Relaxed surfaces of NbPSe (Immm)

Miller indices refer to the conventional cell with roughly a = 3.5 Å, b = 4.8 Å, c = 12.3 Å. A slab's termination, or an adsorbate's site, needn't be the most stable one. Unless it was free, the lattice is the bulk crystal's, which may come from another functional.

A (011) slab (6 Nb, 6 P and 6 Se atoms), relaxed in r2SCAN+rVV10:
18
Lattice="3.5017 0 0 1.7508 6.6548 0 0 0 26.3622" pbc="T T F"
Se 3.502 4.018 7.211
P 3.502 0.482 7.474
Nb 1.751 2.27 8.231
Nb 3.502 6.102 9.16
P 3.502 1.25 9.806
Se 1.751 4.202 9.975
Se 3.502 5.949 11.877
P 3.502 2.139 12.001
Nb 1.751 3.976 12.637
Nb 1.751 1.277 13.725
P 3.502 3.114 14.361
Se 1.751 5.959 14.485
Se 1.751 1.051 16.387
P 3.502 4.003 16.556
Nb 1.751 5.806 17.202
Nb 1.751 2.983 18.131
P 3.502 4.771 18.888
Se 3.502 1.235 19.151

A (103) slab (10 Nb, 10 P and 10 Se atoms), relaxed in r2SCAN+rVV10:
30
Lattice="4.8276 0 0 -2.4138 8.127 0 0 0 26.2794" pbc="T T F"
Se 2.414 0.448 7.25
P 1.247 3.595 7.815
P 3.58 3.595 7.815
Nb 0 5.799 7.804
Se 2.414 6.76 7.818
Nb 0 1.377 8.212
Nb 0 3.612 10.108
Se 0 6.307 10.221
P 1.26 1.319 10.443
P 3.567 1.319 10.443
Se 2.414 4.505 10.847
Nb 2.414 7.255 10.911
Nb 0 1.318 12.74
Se 0 4.036 12.796
P -1.161 7.202 13.14
P 1.161 7.202 13.14
Se 2.414 2.24 13.483
Nb 2.414 4.958 13.539
Se 0 1.771 15.432
Nb 2.414 7.148 15.369
P -1.154 4.957 15.836
P 1.154 4.957 15.836
Se 0 8.096 16.059
Nb 2.414 2.664 16.171
Nb 2.414 4.899 18.067
Nb 2.414 0.477 18.476
P 1.166 2.681 18.464
P 3.661 2.681 18.464
Se 2.414 7.643 18.462
Se 0 5.828 19.03

A (101) slab (10 Nb, 10 P and 10 Se atoms), relaxed in r2SCAN+rVV10:
30
Lattice="4.8276 0 0 -2.4138 6.444 0 0 0 30.8474" pbc="T T F"
Se 0 1.708 7.14
Nb 2.414 0.909 7.8
P -1.246 5.449 8.698
P 1.246 5.449 8.698
Se 2.414 2.543 9.694
Nb 0 3.681 9.985
Nb 2.414 0.042 10.74
Se 0 1.165 11.054
P -1.251 4.562 12.055
P 1.251 4.562 12.055
Se 2.414 1.509 13.044
Nb 0 2.678 13.352
Nb 0 5.448 14.151
Se 0 0.154 14.449
P -1.279 3.59 15.424
P 1.279 3.59 15.424
Se 2.414 0.582 16.398
Nb 0 1.732 16.696
Nb 0 4.501 17.495
Se 2.414 5.671 17.804
P 1.251 2.618 18.793
P 3.577 2.618 18.793
Se 0 6.015 19.793
Nb 0 0.693 20.107
Nb 0 3.498 20.862
Se 2.414 4.636 21.153
P 1.246 1.731 22.15
P 3.582 1.731 22.15
Nb 2.414 6.271 23.047
Se 0 5.471 23.707

A (105) slab (12 Nb, 12 P and 12 Se atoms), relaxed in r2SCAN+rVV10:
36
Lattice="4.8276 0 0 -2.4138 10.7283 0 0 0 27.1833" pbc="T T F"
Se 0 7.346 7.399
Nb 2.414 7.953 8.38
P -1.17 10.129 8.632
P 1.17 10.129 8.632
Nb 0 1.499 9.157
Se 0 4.231 9.196
Se 2.414 2.344 9.435
Nb 2.414 4.872 10.393
P -1.164 7.136 10.499
P 1.164 7.136 10.499
Nb 2.414 9.455 10.827
Se 0 1.308 11.613
Se 0 10.14 11.752
Nb 2.414 2.046 12.473
P 1.153 4.305 12.533
P 3.675 4.305 12.533
Nb 2.414 6.589 12.723
Se 2.414 9.191 13.516
Se 0 7.305 13.667
Nb 0 9.907 14.461
P 1.153 1.462 14.65
P 3.675 1.462 14.65
Nb 2.414 3.722 14.711
Se 2.414 6.356 15.431
Se 0 4.46 15.57
Nb 0 7.041 16.357
P -1.25 9.36 16.685
P 1.25 9.36 16.685
Nb 2.414 0.896 16.79
Se 2.414 3.423 17.749
Se 0 1.536 17.987
Nb 0 4.268 18.026
P -1.243 6.367 18.551
P 1.243 6.367 18.551
Nb 0 8.543 18.803
Se 2.414 9.15 19.784

A (114) slab (10 Nb, 10 P and 10 Se atoms), relaxed in r2SCAN+rVV10:
30
Lattice="5.9638 0 0 1.1301 8.4023 0 0 0 24.2487" pbc="T T F"
P 2.965 1.401 7.445
Se 3.051 5.045 7.366
Se 6.016 5.546 8.14
Nb 4.71 3.141 8.234
Nb 4.171 7.337 8.179
P 4.873 0.647 8.342
P 2.075 7.966 9.482
Se 0.96 2.96 9.629
Nb 2.952 1.157 10.014
Nb 2.005 5.455 10.051
Se 3.871 3.628 10.486
P 4.077 6.95 10.601
P 5.968 6.027 11.575
Se 4.965 1.006 11.773
Nb 2.067 7.549 12.049
Nb 5.953 3.518 12.199
Se 1.925 1.658 12.476
P 2.052 5.04 12.674
P 3.943 4.118 13.647
Se 4.149 7.44 13.763
Nb 3.938 1.508 14.234
Nb 6.015 5.613 14.197
Se 1.097 8.108 14.62
P 5.945 3.101 14.767
P 2.016 2.018 15.907
Nb 3.309 7.926 16.014
Nb 3.849 3.73 16.07
Se 2.004 5.521 16.109
P 3.925 1.264 16.804
Se 4.969 6.022 16.883

A (215) slab (16 Nb, 16 P and 16 Se atoms), relaxed in r2SCAN+rVV10:
48
Lattice="8.4779 0 0 3.5595 9.0163 0 0 0 25.0308" pbc="T T F"
Se 2.996 1.127 7.416
Se 9.014 7.944 7.492
P 4.066 7.753 7.573
Nb 6.44 7.612 7.914
P 8.112 0.953 8.086
Nb 5.62 1.441 8.232
P 7.398 3.168 8.706
Se 10.086 5.257 8.798
Nb 1.402 2.63 8.997
Se 4.061 3.467 8.975
P 6.733 5.462 9.264
Nb 4.261 6.087 9.348
Nb 8.564 7.024 10.23
P 6.058 7.818 10.219
Se 5.178 0.686 10.53
Nb 7.755 1.456 10.614
Se 11.146 7.802 10.59
P 1.82 0.873 10.839
P 9.588 3.193 11.492
Nb 3.608 2.512 11.716
Se 6.219 3.274 11.843
Se 3.8 5.195 11.791
Nb 6.419 5.937 11.88
P 8.948 5.316 12.14
P 8.223 7.591 12.891
Se 7.393 0.616 13.187
Nb 10.752 6.97 13.15
Se 4.894 7.712 13.24
Nb 1.526 1.378 13.315
P 4.024 0.698 13.538
P 3.314 3.017 14.192
Nb 5.857 2.434 14.417
Se 6.025 5.105 14.44
Se 8.434 3.205 14.501
P 2.635 5.089 14.812
Nb 8.608 5.883 14.801
Nb 4.432 6.82 15.683
P 10.438 7.445 15.767
Nb 3.732 1.26 16.034
Se 1.073 0.424 16.056
Se 7.085 7.65 16.232
P 6.214 0.722 16.325
Nb 7.992 2.45 16.799
P 5.499 2.938 16.944
Nb 2.253 5.295 17.117
Se 8.157 4.962 17.539
P 4.627 5.154 17.457
Se 2.138 2.763 17.615

A (100) slab (12 Nb, 12 P and 12 Se atoms), relaxed in r2SCAN+rVV10:
36
Lattice="4.8276 0 0 0 12.4032 0 0 0 25.285" pbc="T T F"
Se 2.414 4.232 6.836
P 2.416 0 7.411
Nb 0 4.685 7.734
Se 0 9.82 8.899
Se 0 2.541 9.038
P 1.229 6.242 9.154
P 3.598 6.241 9.154
Nb 2.414 1.422 9.252
Nb 2.414 10.96 9.298
Nb 0 4.693 10.844
Nb 0 7.667 10.824
P 1.145 0.019 10.936
P 3.683 0.019 10.936
Se 2.414 3.595 10.896
Se 2.414 8.777 10.858
P 1.252 6.202 12.642
P 3.576 6.202 12.643
Se 0 9.746 12.601
Nb 2.414 10.946 12.626
Nb 2.414 1.457 12.659
Se 0 2.657 12.684
P 1.144 12.384 14.349
P 3.683 12.384 14.349
Se 2.414 3.626 14.427
Nb 0 7.71 14.441
Se 2.414 8.808 14.389
Nb 0 4.737 14.461
Nb 2.413 1.443 15.987
Nb 2.414 10.981 16.033
P 1.229 6.162 16.131
P 3.599 6.162 16.131
Se 0 9.862 16.247
Se 0 2.584 16.386
Nb 0 7.718 17.551
P 2.411 0 17.874
Se 2.414 8.171 18.449

A (107) slab (14 Nb, 14 P and 14 Se atoms), relaxed in r2SCAN+rVV10:
42
Lattice="4.8276 0 0 -2.4138 13.7356 0 0 0 27.3942" pbc="T T F"
Se 0 6.29 7.452
Nb 2.414 6.729 8.504
Se 0 2.95 9.024
P -1.177 8.839 9.081
P 1.177 8.839 9.081
Nb 2.414 10.82 9.924
Nb 2.414 3.453 10.054
Se 0 11.604 10.336
Se 2.414 13.497 10.358
P 1.166 5.648 10.498
P 3.662 5.648 10.498
Nb 2.414 7.858 11.173
Nb 2.414 0.222 11.635
P 1.162 2.437 12.049
P 3.665 2.437 12.049
Se 0 8.386 12.178
Se 2.414 10.284 12.333
Nb 2.414 4.698 12.594
Nb 0 10.867 13.261
Se 0 5.27 13.618
P -1.275 13.087 13.697
P 1.275 13.087 13.697
Se 2.414 7.168 13.776
Nb 2.414 1.571 14.133
Nb 0 7.74 14.8
Se 0 2.154 15.061
Se 2.414 4.052 15.216
P -1.252 10 15.345
P 1.252 10 15.345
Nb 0 12.216 15.76
Nb 0 4.579 16.221
P 1.248 6.79 16.897
P 3.58 6.79 16.897
Se 2.414 12.676 17.036
Se 2.414 0.834 17.058
Nb 0 8.985 17.34
Nb 0 1.618 17.47
P 1.237 3.598 18.313
P 3.591 3.598 18.313
Se 2.414 9.487 18.37
Nb 0 5.708 18.891
Se 2.414 6.148 19.942

A (213) slab (14 Nb, 14 P and 14 Se atoms), relaxed in r2SCAN+rVV10:
42
Lattice="6.8813 0 0 2.4959 9.9627 0 0 0 25.0616" pbc="T T F"
Se 5.417 8.179 7.049
P 0.551 2.109 7.275
Se 3.43 4.501 7.943
Nb 3.589 7.027 8.106
Se 3.993 1.307 8.299
P 8.962 8.982 8.377
Nb 5.696 3.169 8.48
P 8.126 6.984 8.979
Nb 1.686 2.64 9.276
Nb 6.747 8.931 9.631
P 7.205 4.691 9.828
Se 4.9 7.061 10.194
Se 1.925 0.192 10.394
P 6.403 2.454 10.689
Nb 2.552 8.259 10.797
P 5.553 0.457 11.344
Nb 5.153 4.608 11.342
Se 3.216 2.825 11.545
Se 2.751 5.799 11.901
P 7.163 8.186 12.143
Nb 7.75 3.945 12.313
Nb 3.34 0.417 12.748
P 6.423 6.139 12.918
Se 3.953 8.525 13.161
Se 0.992 1.537 13.517
P 5.537 3.905 13.718
Nb 8.433 9.716 13.719
Nb 4.153 6.065 14.264
P 4.686 1.908 14.372
Se 2.283 4.17 14.668
Se 8.686 7.263 14.868
P 6.381 9.633 15.233
Nb 6.839 5.394 15.43
Nb 2.523 1.722 15.786
P 5.459 7.341 16.083
Nb 5.393 1.193 16.582
P 4.623 5.342 16.685
Se 7.097 3.055 16.763
Nb 3.115 7.298 16.956
Se 3.274 9.824 17.118
P 3.658 2.253 17.786
Se 8.168 6.145 18.012
